Relaxed surfaces of RbAuZn (P-3m1)

Miller indices refer to the conventional cell with roughly a = 4.4 Å, c = 20.5 Å. A slab's termination, or an adsorbate's site, needn't be the most stable one. Unless it was free, the lattice is the bulk crystal's, which may come from another functional.

A (0001) slab (4 Au, 4 Rb and 4 Zn atoms), relaxed in LDA with the first 4 atoms held:
12
Lattice="4.422 0 0 -2.211 3.8296 0 0 0 33.6178" pbc="T T F"
Rb 0 2.553 14.107
Au 2.211 1.277 16.173
Rb 0 0 18.265
Au 0 2.553 20.356
Rb 0 0 8.08
Zn 0 2.553 10.854
Zn 2.211 1.277 11.108
Au 0 0 11.24
Rb 2.211 1.277 22.423
Au 0 0 25.302
Zn 0 2.553 25.324
Zn 2.211 1.277 25.645

A (01-12) slab (12 Au, 12 Rb and 12 Zn atoms), relaxed in LDA with the first 12 atoms held:
36
Lattice="4.422 0 0 0 22.005 0 0 0 27.6938" pbc="T T F"
Zn 0 20.792 12.564
Au 0 5.718 12.714
Rb 2.211 8.883 12.9
Au 0 11.263 13.378
Zn 2.211 21.497 13.664
Rb 0 2.666 13.847
Rb 2.211 13.668 13.847
Zn 2.211 5.839 14.03
Au 0 16.073 14.316
Rb 2.211 18.454 14.793
Au 0 21.619 14.98
Zn 0 6.544 15.13
Zn 0 4.102 8.09
Au 2.211 4.385 9.194
Rb 0 7.418 9.2
Rb 2.211 1.161 9.668
Au 2.211 9.794 9.767
Zn 0 20.28 10.147
Rb 0 12.218 10.181
Zn 0 4.29 10.605
Au 2.211 14.625 10.723
Rb 0 17.044 11.112
Au 2.211 20.3 11.351
Zn 2.211 5.177 11.59
Zn 2.211 0.154 16.104
Au 2.211 7.037 16.342
Rb 0 10.293 16.582
Au 2.211 12.711 16.97
Zn 0 1.041 17.089
Zn 0 7.057 17.547
Rb 0 15.119 17.513
Au 2.211 17.542 17.926
Rb 2.211 4.171 18.026
Au 2.211 0.946 18.5
Rb 0 19.918 18.494
Zn 0 1.23 19.604

A (01-13) slab (16 Au, 16 Rb and 16 Zn atoms), relaxed in LDA with the first 20 atoms held:
48
Lattice="4.422 0 0 -2.211 23.6125 0 0 0 28.9054" pbc="T T F"
Zn 2.211 5.892 12.276
Rb 2.211 9.727 13.062
Au 0 12.153 13.172
Au 0 22.632 13.181
Rb 2.211 14.601 13.27
Au 0 6.571 13.359
Au 0 17.05 13.367
Rb 2.211 19.475 13.478
Zn 2.211 23.311 14.264
Zn 2.211 6.891 14.641
Rb 0 3.727 14.943
Zn 2.211 0.562 15.244
Zn 0 7.755 15.621
Rb 0 11.59 16.408
Au 0 0.882 16.527
Au 2.211 14.016 16.518
Rb 0 16.465 16.616
Au 2.211 8.434 16.704
Au 2.211 18.913 16.713
Rb 0 21.339 16.823
Rb 0 0.02 7.977
Zn 2.211 2.878 8.313
Zn 0 20.626 8.618
Zn 0 3.673 9.107
Rb 0 7.627 9.414
Au 2.211 10.062 9.78
Au 2.211 20.823 9.766
Rb 0 12.544 9.868
Au 2.211 15.034 10.027
Rb 0 17.502 10.03
Au 2.211 4.702 10.071
Zn 0 21.461 10.962
Zn 0 4.967 11.328
Rb 2.211 1.791 11.551
Zn 2.211 22.328 11.869
Zn 2.211 1.619 17.554
Zn 0 8.727 17.933
Zn 0 2.585 18.412
Zn 2.211 9.911 18.782
Rb 2.211 5.919 18.957
Au 0 10.695 19.568
Au 2.211 2.755 19.814
Rb 2.211 13.504 19.832
Au 0 15.981 19.854
Rb 2.211 18.444 20.023
Au 0 20.919 20.061
Rb 2.211 23.356 20.286
Zn 0 3.258 20.844

A (11-20) slab (20 Au, 20 Rb and 20 Zn atoms), relaxed in LDA with the first 12 atoms held:
60
Lattice="7.6592 0 0 0 20.629 0 0 0 24.7441" pbc="T T F"
Rb 0 0 12.372
Zn 2.553 2.911 12.372
Zn 5.106 3.189 12.372
Au 0 3.255 12.372
Rb 2.553 6.157 12.372
Au 5.106 8.223 12.372
Rb 0 10.315 12.372
Au 2.553 12.406 12.372
Rb 5.106 14.472 12.372
Au 0 17.374 12.372
Zn 2.553 17.44 12.372
Zn 5.106 17.718 12.372
Rb 0 0 6.894
Rb 2.661 6.093 7.835
Rb 4.998 14.536 7.835
Au 5.096 8.271 7.916
Rb 0 10.315 7.867
Au 2.563 12.358 7.916
Zn 2.537 2.796 7.994
Zn 5.121 3.012 7.97
Zn 2.538 17.617 7.97
Zn 5.122 17.833 7.994
Au 0 3.04 8.064
Au 0 17.589 8.064
Rb 3.83 0 9.83
Rb 6.348 6.155 10.033
Au 1.29 8.187 10.036
Au 6.369 12.442 10.036
Rb 1.311 14.474 10.033
Rb 3.83 10.315 10.104
Zn 6.363 2.806 10.221
Zn 1.296 3.285 10.204
Au 3.836 3.318 10.173
Au 3.823 17.311 10.173
Zn 6.363 17.344 10.204
Zn 1.296 17.823 10.221
Zn 6.363 2.806 14.523
Zn 1.296 3.285 14.54
Zn 6.363 17.344 14.54
Zn 1.296 17.823 14.523
Au 3.836 3.318 14.571
Rb 3.83 10.315 14.64
Au 3.823 17.311 14.571
Rb 6.348 6.155 14.711
Au 1.29 8.187 14.708
Au 6.369 12.442 14.708
Rb 1.311 14.474 14.711
Rb 3.83 0 14.914
Zn 2.537 2.796 16.75
Au 0 3.04 16.68
Au 0 17.589 16.68
Zn 5.122 17.833 16.75
Zn 5.121 3.012 16.774
Au 5.096 8.271 16.828
Au 2.563 12.358 16.828
Zn 2.538 17.617 16.774
Rb 2.661 6.093 16.909
Rb 0 10.315 16.877
Rb 4.998 14.536 16.909
Rb 0 0 17.85
